Relaxed structures from a DFT study of these cases:
- Ge on In's site with added H near the interface of amorphous HfO2 on amorphous In2O3
- Ge on In's site near the interface of amorphous HfO2 on amorphous In2O3

They can include metastable forms and reference structures, such as a clean host or a free molecule. Learned potentials proposed many of the starting structures, and made any amorphous part.

A periodic cell (GeHHf40In51O158, charge +2), relaxed in r2SCAN:
251
Lattice="11 0 0 0 11 0 0 0 26.2338" pbc="T T T"
O 10.87 9.515 0.002
Hf 7.716 8.13 0.237
Hf 5.672 5.431 0.344
O 9.537 7.176 0.286
O 5.809 9.432 0.302
O 10.975 4.593 0.405
In 1.825 5.679 0.532
O 3.95 6.374 0.507
In 9.814 0.243 0.647
O 1.049 0.872 0.552
O 7.72 0.892 0.749
O 2.719 3.679 0.991
O 2.731 9.728 1.089
In 4.172 8.273 1.274
In 5.734 0.322 1.417
In 0.751 2.924 1.375
O 3.796 1.281 1.602
O 6.639 7.071 1.643
O 8.657 9.374 1.679
O 9.896 2.016 1.888
In 10.748 8.339 1.867
O 1.566 7.281 2.018
In 7.915 2.862 2.051
O 5.636 4.564 2.129
In 2.115 0.194 2.433
O 6.116 1.993 2.674
In 4.214 3.068 2.699
O 1.012 4.81 2.886
O 0.193 10.224 3.038
O 8.258 4.664 3.168
O 1.373 2 3.27
O 4.285 7.528 3.287
O 5.676 10.195 3.291
In 7.531 9.185 3.369
In 6.499 5.954 3.46
In 10.161 5.403 3.613
In 2.403 6.459 3.723
O 10.038 7.525 3.749
In 10.323 1.475 3.906
O 8.282 1.946 4.112
O 3.535 4.536 4.154
O 2.687 10.6 4.485
In 6.366 0.951 4.605
In 1.606 3.648 4.62
O 7.163 7.585 4.552
O 4.37 2.013 4.664
In 4.248 9.081 4.737
O 10.455 3.477 4.803
In 0.789 9.597 4.977
O 7.869 10.372 5.059
O 2.253 8.077 5.2
In 8.287 3.636 5.413
O 6.408 5.011 5.412
O 1.323 5.63 5.537
O 10.76 0.513 5.681
O 9.21 5.565 5.674
In 8.946 7.595 5.698
In 4.802 3.711 5.823
In 3.243 0.887 6.129
O 6.74 2.392 6.244
O 5.112 10.711 6.166
O 1.923 2.619 6.408
O 4.652 7.923 6.5
O 10.37 8.959 6.471
In 9.031 10.652 6.691
In 10.797 4.995 6.925
In 2.659 6.769 6.912
In 6.022 6.357 7.072
O 4.185 5.215 7.229
O 7.505 7.972 7.293
In 0.374 1.711 7.457
O 4.258 2.352 7.512
O 9.717 3.193 7.455
O 1.932 10.952 7.613
In 5.736 9.383 7.738
In 6.086 1.469 7.992
O 1.557 5.039 8.128
O 10.158 6.543 8.216
O 7.462 10.802 8.262
O 10.227 0.22 8.352
In 2.991 3.663 8.512
O 1.764 7.748 8.497
In 0.458 9.328 8.494
O 7.279 5.34 8.612
O 4.774 0.016 9.025
O 5.507 7.668 9.012
In 8.397 7.208 9.061
O 1.479 2.263 9.34
In 8.732 3.646 9.294
O 6.855 2.624 9.509
In 2.617 0.447 9.583
O 9.644 8.976 9.622
In 0.754 6.146 9.665
In 8.884 0.01 9.957
In 6.028 4.514 10.127
O 4.043 4.248 10.186
O 10.341 4.583 10.157
O 1.364 10.012 10.412
Ge 4.891 7.678 10.629
O 9.393 1.945 10.667
In 5.312 0.365 11.022
O 3.215 7.198 10.978
In 0.338 2.973 11.077
O 7.935 7.46 11.059
O 5.022 9.296 11.239
O 3.489 1.181 11.367
O 0.461 7.184 11.419
O 7.641 4.422 11.458
O 5.549 6.26 11.514
O 1.606 4.715 11.563
In 9.723 8.317 11.729
In 1.962 8.659 11.868
In 3.563 5.294 12.025
O 9.001 10.284 11.979
O 6.891 0.884 12.116
In 8.21 2.664 12.414
H 5.481 8.988 12.584
O 0.916 1.62 12.689
In 7.51 6.187 12.653
O 10.18 3.681 12.913
In 0.069 5.545 12.866
In 2.977 2.258 13.126
O 4.481 3.675 13.083
In 10.534 0.05 13.218
O 0.226 9.107 13.253
O 9.438 6.913 13.366
In 7.396 10.315 13.441
O 5.956 8.796 13.454
O 3.162 8.971 13.524
O 9.189 1.508 13.954
O 3.923 6.063 14.118
O 7.092 3.303 14.157
O 1.633 3.825 14.212
O 6.677 5.978 14.523
O 3.683 0.943 14.571
Hf 0.087 2.638 14.599
O 0.737 6.384 14.67
O 8.766 9.294 14.749
Hf 5.396 4.272 14.824
In 2.24 10.377 14.792
Hf 4.475 8.04 14.857
O 0.517 0.542 15.078
Hf 10.439 8.014 15.134
O 6.901 0.367 15.195
Hf 2.379 5.458 15.494
O 9.636 3.615 15.637
Hf 7.936 2.202 15.658
O 1.208 8.786 15.698
O 3.593 3.842 15.911
O 6.114 8.335 15.952
O 3.828 9.712 16.09
Hf 4.914 0.607 16.226
O 9.259 6.518 16.239
O 5.896 2.573 16.316
O 3.303 7.124 16.344
Hf 7.184 6.804 16.46
O 9.166 0.835 16.589
O 0.868 2.435 16.598
Hf 8.122 10.082 16.58
O 5.736 5.323 16.685
O 10.086 9.391 16.94
Hf 9.403 4.722 17.296
O 1.693 5.027 17.336
Hf 0.1 0.748 17.416
Hf 2.254 8.504 17.412
O 8.048 3.217 17.507
O 6.237 10.681 17.484
O 3.65 1.163 17.625
Hf 2.553 3.113 17.659
O 7.877 8.34 17.764
O 1.535 10.397 17.871
Hf 6.244 3.971 18.025
O 0.645 7.459 18.111
O 7.665 5.608 18.24
O 4.385 3.452 18.551
O 10.598 4.432 18.797
Hf 9.941 8.595 18.845
O 8.464 10.375 18.818
O 1.499 1.663 18.947
O 10.087 1.532 19.048
O 3.18 9.038 19.193
Hf 6.556 9.655 19.151
Hf 2.924 0.14 19.391
Hf 1.191 5.811 19.372
O 5.835 7.819 19.359
O 3.122 6.281 19.529
O 2.121 3.887 19.629
O 9.048 7.178 19.917
O 4.965 10.714 19.919
Hf 0.234 2.911 20.143
O 6.135 4.452 20.086
Hf 7.144 6.386 20.226
O 10.495 9.899 20.256
Hf 8.936 0.587 20.442
Hf 4.093 3.652 20.53
Hf 4.018 7.651 20.502
O 7.203 1.789 20.602
O 0.488 7.422 20.617
O 3.665 1.691 20.789
O 7.189 10.227 21.067
O 0.284 4.899 21.18
O 1.925 10.743 21.208
O 8.432 5.115 21.295
O 9.58 2.468 21.352
O 5.473 6.639 21.49
Hf 5.632 0.766 21.553
Hf 0.846 9.086 21.729
Hf 7.447 3.48 21.848
Hf 9.9 6.514 21.846
O 1.092 2.453 21.991
O 3.197 4.716 21.969
O 7.793 7.575 22.004
O 2.777 8.064 22.027
O 5.372 2.841 22.157
O 9.328 0.108 22.388
O 10.011 8.508 22.636
O 4.255 10.907 22.733
Hf 2.481 1.062 22.82
Hf 8.054 9.541 22.896
Hf 1.327 4.434 23.015
O 6.453 4.788 23.196
O 0.675 6.457 23.177
Hf 10.233 1.771 23.298
Hf 6.454 6.813 23.375
O 6.782 0.335 23.52
O 8.22 2.796 23.539
Hf 4.437 4.401 23.621
O 6.154 8.844 23.636
O 0.823 0.588 23.839
O 2.992 2.822 23.808
O 1.156 9.035 23.812
O 9.248 6.263 23.907
O 4.533 6.447 23.924
O 10.771 3.638 24.007
Hf 2.612 7.309 23.993
O 2.499 5.221 24.509
Hf 5.024 10.301 24.543
Hf 10.469 7.864 24.689
O 8.583 9.001 24.802
O 3.151 0.442 24.856
O 3.515 8.903 24.95
O 9.352 1.127 25.034
Hf 7.421 1.768 25.107
In 9.398 4.713 25.308
O 6.888 6.575 25.393
O 5.004 3.861 25.5
Hf 1.749 10.136 25.52
O 5.49 1.099 25.605
O 1.271 7.352 25.595
In 3.557 2.244 25.878
O 7.797 3.639 26.212

A periodic cell (GeHHf40In51O158, charge +3, net moment 1 μB), relaxed in r2SCAN:
251
Lattice="11 0 0 0 11 0 0 0 26.2338" pbc="T T T"
O 10.89 9.486 0.044
Hf 5.478 5.469 0.246
Hf 7.724 8.2 0.232
O 9.519 7.199 0.323
O 5.845 9.5 0.263
O 10.959 4.546 0.448
In 9.783 0.201 0.601
O 1.104 0.79 0.554
In 1.804 5.637 0.558
O 3.848 6.484 0.64
O 7.722 0.889 0.719
O 2.706 3.657 0.987
In 0.754 2.803 1.25
O 2.735 9.57 1.223
In 5.762 0.362 1.397
In 4.412 8.332 1.475
O 3.801 1.255 1.596
O 8.643 9.421 1.711
O 9.912 1.949 1.844
O 6.56 7.422 1.839
In 10.618 8.412 1.944
In 7.958 2.874 2.009
O 5.59 4.658 2.048
O 1.436 7.262 2.143
In 2.152 0.167 2.479
O 6.129 2.05 2.64
In 4.219 3.075 2.676
O 1.081 5.108 2.86
O 8.284 4.735 2.998
O 0.214 10.233 3.104
O 1.387 2.054 3.208
O 5.61 10.175 3.242
In 6.555 5.928 3.415
In 7.415 9.063 3.363
O 4.262 7.554 3.465
In 10.137 5.42 3.61
O 9.907 7.523 3.753
In 10.331 1.44 3.866
In 2.467 6.493 3.879
O 8.298 1.988 4.082
O 3.522 4.509 4.151
O 2.667 10.605 4.525
In 6.37 0.942 4.556
O 4.367 1.988 4.634
O 10.478 3.503 4.63
In 1.602 3.648 4.626
O 7.09 7.514 4.691
In 4.241 9.108 4.914
O 7.859 10.371 4.952
In 0.794 9.637 5.079
O 6.453 4.924 5.331
O 2.249 8.095 5.335
In 8.345 3.578 5.482
O 1.339 5.594 5.587
O 10.71 0.527 5.688
O 9.246 5.524 5.709
In 8.939 7.563 5.738
In 4.809 3.692 5.798
In 3.212 0.9 6.151
O 6.738 2.363 6.208
O 5.078 10.695 6.222
O 1.834 2.589 6.413
O 10.319 8.952 6.486
In 8.97 10.647 6.65
O 4.652 7.935 6.71
In 6.088 6.351 6.894
In 10.83 4.949 7.017
In 2.685 6.749 7.028
O 4.27 5.226 7.2
O 9.659 3.138 7.387
O 7.476 7.906 7.397
In 0.349 1.61 7.529
O 4.23 2.368 7.453
O 1.89 10.925 7.623
In 6.031 1.411 7.887
In 5.675 9.371 7.986
O 7.407 10.789 8.118
O 1.642 5.04 8.156
O 10.267 6.547 8.23
O 10.132 0.13 8.392
In 2.991 3.593 8.557
O 7.299 5.287 8.573
O 1.748 7.75 8.556
In 0.397 9.29 8.557
In 8.494 7.087 9.043
O 4.718 0.071 9.056
In 8.672 3.489 9.315
O 1.492 2.192 9.364
In 2.648 0.376 9.641
O 6.655 2.499 9.574
O 5.311 8.002 9.553
O 9.601 8.858 9.703
In 0.852 6.081 9.762
O 10.385 4.434 9.964
In 8.677 10.837 9.984
In 6.022 4.646 10.117
O 4.07 4.196 10.195
H 3.669 7.444 10.27
O 1.347 9.982 10.432
O 9.294 1.859 10.637
O 6.719 9.954 10.81
In 5.573 0.849 10.875
O 3.002 7.122 10.913
In 0.308 2.903 11.083
O 7.808 7.407 11.054
Ge 6.127 8.161 11.108
O 3.596 1.169 11.364
O 7.698 4.367 11.378
O 1.599 4.692 11.518
O 0.343 7.129 11.47
O 5.627 6.263 11.565
In 9.65 8.31 11.822
In 1.877 8.615 11.888
In 3.614 5.345 11.959
O 9.027 10.313 12.043
O 6.755 1.188 12.47
In 8.257 2.658 12.455
O 0.919 1.588 12.75
In 7.47 5.939 12.782
O 10.185 3.679 12.879
In 0.113 5.516 12.923
O 5.9 8.596 12.859
In 3.003 2.257 13.063
O 4.486 3.713 13.115
O 9.322 6.823 13.339
O 0.217 9.03 13.294
In 7.208 10.281 13.266
O 3.2 9.064 13.427
In 10.409 10.947 13.453
O 3.614 6.198 13.922
O 9.247 1.582 14.033
O 7.246 3.527 14.248
O 1.605 3.913 14.184
O 6.271 6.093 14.479
O 3.672 0.991 14.576
Hf 0.127 2.645 14.596
Hf 4.536 7.977 14.58
O 8.85 9.425 14.619
O 0.614 6.349 14.792
In 2.27 10.398 14.753
Hf 5.393 4.183 14.872
O 6.91 0.338 15.135
O 0.541 0.538 15.162
Hf 10.407 8.014 15.162
Hf 2.368 5.495 15.464
O 6.28 8.489 15.495
Hf 7.976 2.168 15.663
O 9.695 3.6 15.69
O 1.204 8.818 15.698
O 3.578 3.865 15.894
O 3.863 9.709 16.044
O 9.037 6.47 16.146
Hf 4.926 0.586 16.198
O 3.439 7.151 16.228
O 5.909 2.555 16.269
Hf 7.056 6.852 16.42
Hf 8.064 10.008 16.495
O 9.181 0.749 16.609
O 0.937 2.483 16.583
O 5.74 5.277 16.713
O 9.909 9.032 16.929
Hf 9.356 4.751 17.291
Hf 2.381 8.539 17.321
Hf 0.141 0.829 17.416
O 1.804 5.079 17.374
O 8.06 3.199 17.515
O 6.285 10.765 17.485
O 3.628 1.129 17.597
Hf 2.595 3.134 17.649
O 7.467 8.36 17.677
O 1.415 10.341 17.939
Hf 6.282 3.963 18.068
O 0.799 7.467 18.108
O 7.643 5.619 18.279
O 4.425 3.408 18.556
O 10.626 4.489 18.758
O 8.555 10.242 18.825
O 1.505 1.677 18.943
O 10.079 1.573 19.028
Hf 10.172 8.623 18.957
Hf 6.581 9.665 19.127
O 3.218 9.017 19.17
Hf 1.262 5.829 19.343
Hf 2.931 0.137 19.383
O 5.822 7.862 19.509
O 2.139 3.889 19.628
O 3.205 6.223 19.642
O 9.057 7.276 19.871
O 4.967 10.741 19.894
Hf 0.232 2.951 20.121
O 6.13 4.489 20.113
Hf 7.149 6.425 20.242
Hf 8.952 0.574 20.413
O 10.564 9.99 20.359
Hf 4.088 3.684 20.521
O 7.214 1.804 20.574
O 0.484 7.517 20.599
Hf 4.036 7.662 20.575
O 3.669 1.709 20.784
O 7.195 10.245 21.055
O 0.306 4.956 21.167
O 1.999 10.717 21.219
O 9.59 2.494 21.328
O 8.452 5.153 21.294
Hf 5.629 0.783 21.514
O 5.482 6.629 21.607
Hf 7.475 3.489 21.821
Hf 9.906 6.563 21.846
Hf 0.884 9.126 21.819
O 1.102 2.487 21.977
O 3.202 4.72 22.006
O 7.825 7.587 22.008
O 5.385 2.864 22.142
O 2.782 8.038 22.111
O 9.29 0.144 22.377
O 10.025 8.539 22.682
O 4.282 10.926 22.732
Hf 2.491 1.065 22.808
Hf 8.048 9.566 22.894
Hf 1.317 4.455 23.008
O 0.62 6.461 23.225
Hf 10.246 1.776 23.26
O 6.507 4.755 23.252
Hf 6.553 6.771 23.433
O 6.797 0.301 23.526
O 8.232 2.766 23.498
Hf 4.469 4.367 23.596
O 0.812 0.548 23.734
O 6.186 8.802 23.674
O 3.02 2.797 23.823
O 9.16 6.293 23.929
O 1.179 8.998 23.897
O 10.775 3.644 24.013
O 4.626 6.371 24.125
Hf 2.656 7.286 24.07
O 2.49 5.212 24.523
Hf 5.046 10.295 24.531
Hf 10.473 7.863 24.726
O 8.606 9.049 24.831
O 3.132 0.382 24.873
O 9.384 1.13 25.014
O 3.558 8.878 24.977
Hf 7.441 1.758 25.074
In 9.396 4.704 25.302
O 4.962 3.839 25.506
O 6.88 6.586 25.539
O 5.487 1.12 25.572
Hf 1.821 10.035 25.618
O 1.283 7.33 25.659
In 3.557 2.198 25.865
O 7.844 3.579 26.166

A periodic cell (GeHHf40In51O158, charge +4), relaxed in r2SCAN:
251
Lattice="11 0 0 0 11 0 0 0 26.2338" pbc="T T T"
O 10.897 9.499 0.036
Hf 7.735 8.19 0.216
Hf 5.601 5.45 0.313
O 9.535 7.174 0.281
O 5.865 9.489 0.269
O 0.019 4.568 0.404
In 1.862 5.663 0.483
In 9.832 0.242 0.617
O 1.097 0.813 0.593
O 3.932 6.45 0.581
O 7.744 0.908 0.741
O 2.736 3.672 1.009
O 2.772 9.588 1.198
In 5.765 0.348 1.404
In 0.777 2.885 1.382
In 4.409 8.299 1.442
O 3.801 1.252 1.605
O 8.665 9.378 1.695
O 6.568 7.289 1.753
O 9.927 1.987 1.89
In 10.68 8.346 1.912
In 7.95 2.856 2.04
O 5.619 4.599 2.1
O 1.409 7.114 2.098
In 2.153 0.139 2.485
O 6.129 2.01 2.677
In 4.22 3.05 2.698
O 0.979 4.781 2.925
O 8.259 4.67 3.149
O 0.221 10.176 3.093
O 5.625 10.137 3.239
O 1.382 1.969 3.286
In 7.459 9.076 3.341
O 4.272 7.487 3.428
In 6.505 5.93 3.45
In 10.141 5.396 3.674
In 2.421 6.425 3.794
O 9.919 7.498 3.754
In 10.321 1.405 3.905
O 8.29 1.929 4.102
O 3.505 4.489 4.162
O 2.673 10.545 4.536
In 6.356 0.897 4.578
O 4.347 1.959 4.65
In 1.596 3.589 4.663
O 7.067 7.542 4.65
O 10.447 3.445 4.787
In 4.248 9.042 4.885
O 7.869 10.333 4.975
In 0.782 9.565 5.057
O 2.246 8.029 5.281
In 8.29 3.59 5.434
O 6.411 4.941 5.371
O 1.298 5.57 5.56
O 10.729 0.467 5.708
In 8.893 7.567 5.71
In 4.793 3.663 5.809
O 9.211 5.53 5.75
In 3.208 0.849 6.155
O 6.719 2.361 6.204
O 5.084 10.654 6.214
O 1.849 2.563 6.453
O 10.312 8.898 6.506
O 4.624 7.898 6.715
In 8.979 10.615 6.665
In 10.807 4.894 6.992
In 6.047 6.314 6.964
In 2.651 6.703 6.975
O 4.224 5.183 7.224
O 7.452 7.886 7.392
In 0.338 1.595 7.539
O 4.228 2.327 7.466
O 9.655 3.11 7.452
O 1.889 10.904 7.649
In 6.038 1.397 7.892
In 5.66 9.355 7.971
O 1.605 5.003 8.149
O 7.407 10.772 8.129
O 10.245 6.422 8.321
O 10.13 0.116 8.408
In 2.986 3.577 8.543
O 1.681 7.703 8.501
O 7.271 5.286 8.599
In 0.405 9.309 8.56
In 8.468 7.091 9.046
O 4.724 0.051 9.062
In 8.656 3.482 9.33
O 1.481 2.182 9.377
In 2.656 0.374 9.646
O 6.649 2.486 9.585
O 5.311 7.999 9.56
O 9.598 8.838 9.692
In 0.884 6.057 9.779
O 10.351 4.454 10.035
In 8.672 10.829 9.985
In 6.003 4.621 10.14
O 4.049 4.187 10.198
H 3.674 7.43 10.255
O 1.365 9.959 10.425
O 9.298 1.856 10.646
O 6.713 9.946 10.85
In 5.571 0.843 10.875
O 2.98 7.108 10.871
In 0.31 2.873 11.089
O 7.799 7.404 11.067
Ge 6.116 8.154 11.123
O 3.596 1.167 11.367
O 7.686 4.361 11.384
O 1.594 4.677 11.513
O 0.347 7.119 11.473
O 5.615 6.261 11.574
In 9.65 8.303 11.811
In 1.871 8.602 11.891
In 3.607 5.347 11.958
O 9.034 10.311 12.035
O 6.748 1.193 12.473
In 8.254 2.653 12.457
O 0.926 1.579 12.754
In 7.469 5.934 12.783
O 10.183 3.671 12.868
In 0.109 5.508 12.917
O 5.888 8.587 12.882
In 3.009 2.264 13.057
O 4.488 3.724 13.114
In 7.203 10.283 13.249
O 9.322 6.821 13.338
O 0.204 9.023 13.29
O 3.18 9.069 13.426
In 10.402 10.941 13.457
O 3.607 6.211 13.914
O 9.248 1.583 14.032
O 7.249 3.535 14.247
O 1.602 3.92 14.172
O 6.284 6.096 14.486
O 3.673 1.002 14.574
Hf 0.133 2.642 14.595
Hf 4.51 7.988 14.58
O 8.828 9.421 14.61
In 2.262 10.419 14.746
O 0.614 6.358 14.779
Hf 5.392 4.184 14.875
O 6.91 0.341 15.131
Hf 10.383 7.996 15.137
O 0.535 0.546 15.163
Hf 2.36 5.497 15.46
O 6.253 8.481 15.531
Hf 7.976 2.179 15.656
O 9.7 3.603 15.682
O 1.167 8.845 15.7
O 3.576 3.873 15.887
O 3.852 9.716 16.028
O 9.031 6.462 16.125
Hf 4.924 0.598 16.195
O 3.407 7.167 16.218
O 5.908 2.559 16.262
Hf 7.056 6.835 16.41
Hf 8.067 10.036 16.485
O 9.189 0.759 16.606
O 0.949 2.497 16.573
O 5.73 5.278 16.713
O 9.891 9.007 16.915
Hf 9.364 4.753 17.285
Hf 2.365 8.557 17.32
Hf 0.142 0.861 17.428
O 1.797 5.086 17.364
O 8.063 3.207 17.507
O 6.287 10.773 17.483
O 3.625 1.131 17.595
Hf 2.598 3.154 17.654
O 7.499 8.38 17.654
O 1.376 10.348 17.951
Hf 6.285 3.968 18.071
O 0.798 7.478 18.093
O 7.647 5.633 18.258
O 4.43 3.412 18.554
O 10.628 4.505 18.756
O 8.568 10.262 18.817
O 1.51 1.704 18.942
O 10.08 1.605 19.032
Hf 10.192 8.649 18.961
O 3.221 9.061 19.14
Hf 6.594 9.697 19.135
Hf 1.262 5.849 19.338
Hf 2.936 0.167 19.392
O 5.836 7.88 19.443
O 2.149 3.917 19.627
O 3.2 6.273 19.602
O 9.059 7.307 19.848
O 4.974 10.743 19.914
Hf 0.237 2.979 20.131
O 6.137 4.507 20.104
Hf 7.168 6.442 20.221
Hf 8.96 0.604 20.423
O 10.565 10.024 20.36
Hf 4.102 3.696 20.526
Hf 4.036 7.709 20.526
O 7.219 1.831 20.573
O 0.481 7.548 20.576
O 3.684 1.725 20.777
O 7.215 10.277 21.054
O 0.313 4.982 21.163
O 1.997 10.76 21.222
O 9.593 2.522 21.337
O 8.465 5.176 21.268
Hf 5.64 0.81 21.53
O 5.501 6.693 21.539
Hf 7.484 3.517 21.822
Hf 9.913 6.586 21.842
Hf 0.89 9.158 21.803
O 1.113 2.52 21.978
O 3.215 4.746 21.993
O 7.834 7.612 21.995
O 5.392 2.884 22.146
O 2.79 8.091 22.06
O 9.302 0.178 22.387
O 10.032 8.566 22.665
O 4.285 10.965 22.745
Hf 2.492 1.098 22.826
Hf 8.062 9.597 22.896
Hf 1.332 4.482 23.003
O 6.496 4.809 23.201
O 0.669 6.511 23.191
Hf 10.247 1.819 23.28
Hf 6.527 6.824 23.402
O 6.806 0.344 23.533
O 8.223 2.813 23.518
Hf 4.473 4.407 23.603
O 6.191 8.853 23.651
O 0.816 0.609 23.767
O 3.024 2.837 23.828
O 9.222 6.312 23.901
O 1.19 9.057 23.868
O 10.774 3.696 23.998
O 4.594 6.442 23.99
Hf 2.666 7.336 24.017
O 2.507 5.252 24.517
Hf 5.053 10.329 24.536
Hf 10.49 7.897 24.703
O 8.615 9.056 24.819
O 3.138 0.421 24.887
O 9.387 1.171 25.032
O 3.566 8.914 24.953
Hf 7.448 1.794 25.096
In 9.412 4.76 25.324
O 4.994 3.881 25.504
O 6.897 6.593 25.468
O 5.501 1.141 25.596
O 1.31 7.385 25.626
Hf 1.828 10.062 25.619
In 3.567 2.234 25.879
O 7.836 3.643 26.207

A periodic cell (GeHHf40In51O158), relaxed in r2SCAN:
251
Lattice="11 0 0 0 11 0 0 0 26.2338" pbc="T T T"
O 10.926 9.546 0.04
Hf 5.362 5.605 0.19
O 5.878 9.564 0.213
O 9.53 7.248 0.301
Hf 7.742 8.268 0.251
O 10.986 4.634 0.375
O 1.117 0.904 0.544
In 9.841 0.288 0.613
O 7.745 0.944 0.719
O 3.79 6.673 0.657
In 1.712 5.831 0.836
O 2.731 3.797 0.987
O 2.846 9.756 1.143
In 5.754 0.462 1.352
In 0.777 2.971 1.367
O 3.802 1.383 1.572
In 4.439 8.473 1.601
O 8.707 9.491 1.679
O 9.931 2.048 1.837
O 6.57 7.56 1.869
In 7.97 2.961 1.99
O 5.563 4.826 2.006
In 10.678 8.496 1.999
O 1.438 7.428 2.274
In 2.171 0.244 2.466
O 6.111 2.181 2.578
In 4.207 3.243 2.634
O 0.992 4.877 2.834
O 8.257 4.81 3.018
O 5.65 10.245 3.117
O 0.233 10.314 3.144
O 1.381 2.056 3.263
In 7.468 9.148 3.342
In 6.534 6.048 3.43
In 10.148 5.463 3.618
O 4.277 7.67 3.566
O 9.805 7.557 3.723
In 10.31 1.486 3.869
In 2.41 6.628 3.922
O 8.282 2.066 4.017
O 3.489 4.699 4.139
In 6.35 1.041 4.459
O 4.282 2.199 4.539
O 2.725 10.633 4.482
In 1.591 3.726 4.608
O 10.441 3.525 4.709
O 7.06 7.65 4.709
O 7.939 10.5 4.845
In 4.324 9.176 5.071
In 0.881 9.752 5.151
O 6.422 5.085 5.345
In 8.315 3.654 5.444
O 2.312 8.176 5.479
O 1.261 5.694 5.561
O 10.71 0.575 5.683
O 9.226 5.572 5.695
In 8.93 7.601 5.74
In 4.79 3.839 5.771
In 3.209 1.029 6.039
O 5.131 10.972 5.984
O 6.68 2.502 6.093
O 1.803 2.668 6.41
O 10.371 8.963 6.467
In 8.995 10.645 6.598
O 4.742 8.161 6.919
In 10.789 4.957 6.994
In 6.074 6.478 6.975
In 2.667 6.808 7.116
O 4.248 5.354 7.202
O 4.227 2.461 7.386
O 9.636 3.136 7.386
O 7.584 7.936 7.414
In 0.331 1.633 7.511
O 1.891 10.936 7.47
In 6 1.353 7.661
O 7.441 10.837 7.963
O 1.612 5.047 8.139
O 10.201 6.526 8.262
O 10.161 0.117 8.374
In 5.923 9.321 8.444
In 2.942 3.576 8.545
O 7.318 5.216 8.505
In 0.342 9.232 8.561
O 1.739 7.719 8.706
O 4.698 0.051 8.847
In 8.399 7.065 9.146
O 1.495 2.141 9.338
In 8.631 3.463 9.296
O 6.619 2.484 9.391
In 2.671 0.293 9.491
O 5.807 7.529 9.519
O 9.611 8.868 9.73
In 0.719 6.013 9.756
O 10.384 4.342 9.947
In 5.996 4.672 10.026
In 8.726 10.835 9.976
O 4.06 4.127 10.177
O 1.357 9.984 10.381
O 6.776 10.183 10.475
In 5.636 0.97 10.644
O 9.292 1.824 10.642
H 4.482 9.242 10.84
In 0.301 2.842 11.087
O 3.652 1.083 11.191
O 8.124 7.153 11.155
Ge 5.074 7.806 11.164
O 7.648 4.25 11.315
O 3.356 7.161 11.319
O 1.582 4.652 11.5
O 0.449 7.102 11.492
O 5.593 6.038 11.66
In 1.935 8.612 11.811
In 9.714 8.26 11.854
In 3.569 5.18 12.012
O 8.912 10.221 12.111
O 6.623 1.171 12.426
In 8.212 2.583 12.432
In 7.571 5.934 12.694
O 1.029 1.658 12.759
O 5.784 8.401 12.839
In 3.098 2.027 12.926
O 10.158 3.654 12.867
In 0.171 5.478 12.983
In 6.952 10.175 12.959
O 4.434 3.565 13.117
O 0.265 9.064 13.293
O 9.478 6.783 13.484
O 3.149 9.003 13.483
In 10.123 10.744 13.72
O 9.232 1.564 14.014
O 3.932 5.976 14.132
O 7.16 3.332 14.212
O 1.495 4.021 14.252
O 3.648 0.871 14.545
Hf 0.131 2.612 14.539
O 6.633 5.876 14.523
Hf 4.474 7.969 14.641
O 8.836 9.256 14.673
In 2.174 10.339 14.719
Hf 5.381 4.176 14.818
O 0.785 6.426 14.792
O 6.875 0.221 15.06
O 0.488 0.514 15.161
Hf 10.413 7.891 15.212
Hf 2.416 5.438 15.526
O 6.223 8.362 15.507
Hf 7.924 2.087 15.638
O 9.661 3.518 15.688
O 1.15 8.844 15.769
O 3.565 3.758 15.911
O 3.819 9.676 16.065
Hf 4.902 0.54 16.166
O 9.13 6.402 16.238
O 5.871 2.498 16.269
O 3.37 7.149 16.279
Hf 7.091 6.752 16.394
Hf 8.019 9.924 16.463
O 9.151 0.656 16.569
O 0.925 2.436 16.576
O 5.68 5.263 16.697
O 9.882 8.993 16.972
Hf 9.352 4.65 17.297
Hf 2.351 8.542 17.348
Hf 0.108 0.791 17.398
O 1.81 5.023 17.404
O 8.011 3.128 17.506
O 6.259 10.716 17.455
O 3.599 1.069 17.589
Hf 2.585 3.067 17.645
O 7.43 8.306 17.666
Hf 6.242 3.926 18.032
O 1.364 10.318 18.003
O 0.789 7.428 18.125
O 7.623 5.56 18.256
O 4.415 3.338 18.562
O 10.626 4.443 18.766
O 8.527 10.214 18.83
O 1.49 1.645 18.952
O 10.056 1.558 18.999
Hf 10.17 8.6 18.961
Hf 6.566 9.641 19.111
O 3.2 9.001 19.215
Hf 2.918 0.114 19.4
Hf 1.262 5.796 19.353
O 5.806 7.848 19.539
O 2.14 3.855 19.635
O 3.201 6.21 19.642
O 9.047 7.241 19.853
O 4.968 10.741 19.88
Hf 0.237 2.921 20.118
O 6.111 4.476 20.089
Hf 7.137 6.404 20.23
Hf 8.944 0.555 20.4
O 10.545 9.979 20.367
Hf 4.088 3.652 20.52
O 7.211 1.795 20.562
O 0.476 7.506 20.614
Hf 4.028 7.627 20.611
O 3.653 1.684 20.8
O 7.186 10.238 21.045
O 0.311 4.953 21.159
O 1.983 10.707 21.238
O 9.593 2.477 21.305
O 8.441 5.142 21.287
Hf 5.635 0.764 21.515
O 5.484 6.605 21.639
Hf 7.463 3.477 21.81
Hf 0.877 9.113 21.831
Hf 9.886 6.565 21.851
O 1.098 2.477 21.978
O 3.206 4.714 21.964
O 7.823 7.591 21.979
O 5.386 2.852 22.132
O 2.763 7.998 22.138
O 9.29 0.146 22.366
O 10.016 8.544 22.679
O 4.28 10.91 22.715
Hf 2.509 1.075 22.812
Hf 8.042 9.572 22.885
Hf 1.319 4.471 23.004
Hf 10.253 1.777 23.25
O 6.512 4.753 23.245
O 0.544 6.447 23.257
O 6.796 0.303 23.497
O 8.237 2.75 23.465
Hf 6.628 6.762 23.466
Hf 4.458 4.412 23.582
O 6.196 8.798 23.656
O 0.829 0.557 23.754
O 3.004 2.836 23.806
O 9.059 6.323 23.906
O 1.172 9.004 23.904
O 10.754 3.658 23.975
Hf 2.657 7.312 24.132
O 4.686 6.392 24.208
O 2.544 5.252 24.423
Hf 5.067 10.311 24.536
Hf 10.47 7.899 24.745
O 3.161 0.454 24.845
O 8.61 9.082 24.819
O 3.556 8.943 24.935
O 9.392 1.123 24.99
Hf 7.46 1.787 25.076
In 9.416 4.754 25.284
O 5.5 1.179 25.533
O 4.946 3.901 25.497
O 6.89 6.626 25.584
Hf 1.835 10.127 25.603
O 1.27 7.332 25.668
In 3.525 2.28 25.866
O 7.898 3.583 26.125
